Relaxed structures: P21/c LaVO4(001) on P21/m PbTi3O7(001)

1 cell of LaVO4(001) on 2 of PbTi3O7(001), with [100] along [100]; the film is strained by +4.9% and −1.8% in the plane and −0.9% along its normal. The learned potential PET-MAD placed the film on the substrate, for up to three pairs of terminations. DFT then relaxed up to 6 Å on each side of the interface, with the rest of the substrate held and the rest of the film rigid, and the same atoms of each slab alone.

The strained slab of P21/c LaVO4(001) alone (12 La, 48 O and 12 V atoms), relaxed in r2SCAN+rVV10:
72
Lattice="0 6.5848 0 -7.6159 0 0 0 0 33.6" pbc="T T F"
O -4.754 4.436 6.929
O -1.36 4.965 7.446
O -6.297 0.238 7.612
V -5.019 5.747 7.974
O -3.697 0.278 8.216
La -5.016 2.506 8.311
O -7.52 2.665 8.36
La -1.148 0.449 8.634
V -1.173 3.811 8.637
O -2.555 2.809 8.94
O -5.411 4.798 9.368
O -0.897 4.794 10.014
O -6.907 0.507 10.303
O -5.017 2.496 10.809
O -2.113 0.768 10.855
V -6.352 1.607 11.455
La -6.401 4.934 11.552
O -3.726 5.086 11.736
O -7.558 2.755 11.855
La -2.533 2.931 11.941
V -2.496 6.221 12.096
O -5.911 0.531 12.686
O -1.181 5.291 12.687
O -2.942 0.684 13.338
O -4.527 2.935 13.542
O -1.564 3.094 14.193
O -6.289 4.912 14.192
V -4.971 3.996 14.783
La -4.922 0.724 14.938
O -7.572 0.907 15.087
O -3.735 5.132 15.175
La -1.122 5.3 15.303
V -1.183 2.031 15.468
O -2.51 1.094 16.04
O -5.426 2.903 16.018
O -0.721 3.118 16.692
O -6.749 5.319 16.903
O -4.958 0.756 17.557
O -2.041 5.527 17.578
V -6.284 6.402 18.128
La -6.357 3.133 18.293
O -3.738 3.301 18.425
O -7.513 0.938 18.511
La -2.555 1.119 18.658
V -2.497 4.433 18.811
O -1.181 3.512 19.404
O -5.911 5.336 19.404
O -2.942 5.49 20.055
O -4.527 1.155 20.259
O -1.564 1.314 20.91
O -6.289 3.132 20.909
V -4.965 2.211 21.495
La -4.941 5.501 21.65
O -7.52 5.682 21.728
O -3.74 3.35 21.857
V -1.109 0.24 22.135
La -1.081 3.505 22.055
O -5.332 1.086 22.74
O -2.434 5.928 22.789
O -0.553 1.35 23.274
O -6.594 3.633 23.58
O -2.075 3.627 24.23
O -4.934 5.633 24.63
La -6.335 1.396 24.945
V -6.312 4.626 24.95
O -7.574 5.772 25.235
La -2.469 5.923 25.28
O -3.785 1.564 25.396
V -2.459 2.675 25.627
O -1.19 1.583 25.98
O -6.111 3.478 26.14
O -2.714 3.986 26.674

The interface (12 La, 104 O, 8 Pb, 24 Ti and 12 V atoms), relaxed in r2SCAN+rVV10:
160
Lattice="0 6.5848 0 -7.6159 0 0 0 0 56" pbc="T T F"
O -6.661 0.889 7.595
O -2.853 0.889 7.595
O -6.661 3.872 8.074
O -2.853 3.872 8.074
Ti -6.66 5.826 8.322
Ti -2.852 5.826 8.322
O -4.758 5.766 8.615
O -0.95 5.766 8.615
Ti -6.66 2.302 8.872
Ti -2.852 2.302 8.872
O -4.758 1.983 9.454
O -0.95 1.983 9.454
O -6.661 6.561 10.081
O -2.853 6.561 10.081
Ti -4.757 6.417 10.491
Ti -0.949 6.417 10.491
O -6.662 2.863 10.872
O -2.854 2.863 10.872
O -4.756 4.82 11.204
O -0.948 4.82 11.204
Ti -4.762 2.895 11.338
Ti -0.954 2.895 11.338
O -4.761 0.94 12.001
O -0.953 0.94 12.001
O -4.76 3.151 13.161
O -0.952 3.151 13.161
Pb -6.664 4.875 13.412
Pb -2.856 4.875 13.412
Ti -4.76 1.275 13.943
Ti -0.952 1.275 13.943
O -6.664 1.482 14.23
O -2.856 1.482 14.23
O -4.76 6.071 14.431
O -0.952 6.071 14.431
O -6.664 4.048 15.6
O -2.856 4.048 15.6
O -4.76 2.053 15.801
O -0.952 2.053 15.801
Ti -6.664 2.26 16.088
Ti -2.856 2.26 16.088
Pb -4.76 5.244 16.619
Pb -0.952 5.244 16.619
O -6.664 0.384 16.87
O -2.856 0.384 16.87
O -6.664 2.64 18.044
O -2.856 2.64 18.044
Ti -6.664 0.667 18.668
Ti -2.856 0.667 18.668
O -6.664 5.335 18.956
O -2.856 5.335 18.956
O -4.76 0.746 19.072
O -0.952 0.746 19.072
Ti -6.664 3.701 19.636
Ti -2.856 3.701 19.636
O -4.76 3.442 20.097
O -0.952 3.442 20.097
O -6.664 1.618 20.546
O -2.856 1.618 20.546
Ti -4.76 1.359 21.007
Ti -0.952 1.359 21.007
O -6.664 4.314 21.572
O -2.856 4.314 21.572
O -4.76 6.31 21.688
O -0.952 6.31 21.688
Ti -4.76 4.393 21.976
Ti -0.952 4.393 21.976
O -4.761 2.443 22.593
O -0.949 2.429 22.601
O -4.802 4.671 23.778
O -0.907 4.663 23.773
Pb -6.674 6.364 24.039
Pb -2.854 6.388 24.009
Ti -4.775 2.845 24.569
Ti -0.932 2.833 24.57
O -4.713 1.034 24.931
O -2.855 3.036 24.882
O -0.995 1.029 25.008
O -6.658 2.918 24.975
O -6.671 5.585 26.209
O -2.896 5.636 26.207
O -0.942 3.631 26.392
O -4.766 3.567 26.46
Ti -2.836 3.691 26.722
Ti -6.667 3.635 26.867
Pb -4.769 0.222 27.052
Pb -0.94 0.16 27.101
O -2.811 2.139 27.715
O -6.767 2.21 27.961
O -2.551 4.593 28.628
O -6.629 4.849 28.831
O -4.03 0.218 29.62
V -2.744 5.743 29.9
La -2.696 2.459 29.988
O -1.406 0.218 30.127
V -6.496 3.849 30.23
La -6.528 0.627 30.3
O -5.179 2.754 30.261
O -0.245 2.871 30.675
O -3.096 4.723 31.198
O -6.283 4.955 31.503
O -4.741 0.528 32.075
O -7.527 0.809 32.584
O -2.764 2.448 32.582
V -4.155 1.653 33.187
La -4.253 4.995 33.317
O -1.538 5.13 33.467
O -5.358 2.834 33.556
La -0.365 2.955 33.67
V -0.311 6.268 33.82
O -3.728 0.568 34.418
O -6.614 5.329 34.418
O -0.759 0.722 35.07
O -2.344 2.972 35.273
O -6.997 3.131 35.924
O -4.106 4.949 35.924
V -2.788 4.033 36.515
La -2.739 0.762 36.669
O -5.389 0.944 36.819
O -1.552 5.169 36.907
La -6.554 5.337 37.035
V -6.616 2.068 37.2
O -3.243 2.94 37.749
O -0.327 1.131 37.772
O -6.154 3.155 38.423
O -4.566 5.357 38.634
O -2.775 0.793 39.288
O -7.474 5.564 39.309
V -4.101 6.44 39.859
La -4.174 3.171 40.025
O -5.33 0.975 40.243
O -1.555 3.338 40.156
La -0.372 1.157 40.389
V -0.314 4.471 40.543
O -6.614 3.549 41.135
O -3.728 5.373 41.135
O -0.759 5.527 41.787
O -2.344 1.193 41.99
O -6.997 1.352 42.641
O -4.106 3.17 42.641
V -2.782 2.248 43.227
La -2.758 5.538 43.382
O -5.337 5.719 43.459
O -1.557 3.387 43.588
La -6.514 3.542 43.786
V -6.541 0.277 43.866
O -3.149 1.124 44.471
O -0.251 5.965 44.521
O -5.986 1.387 45.005
O -4.41 3.671 45.311
O -7.507 3.664 45.961
O -2.751 5.67 46.362
La -4.152 1.433 46.676
V -4.129 4.664 46.682
O -5.391 5.809 46.967
La -0.286 5.96 47.011
O -1.602 1.601 47.127
V -0.276 2.712 47.358
O -6.623 1.62 47.711
O -3.928 3.515 47.871
O -0.531 4.023 48.405
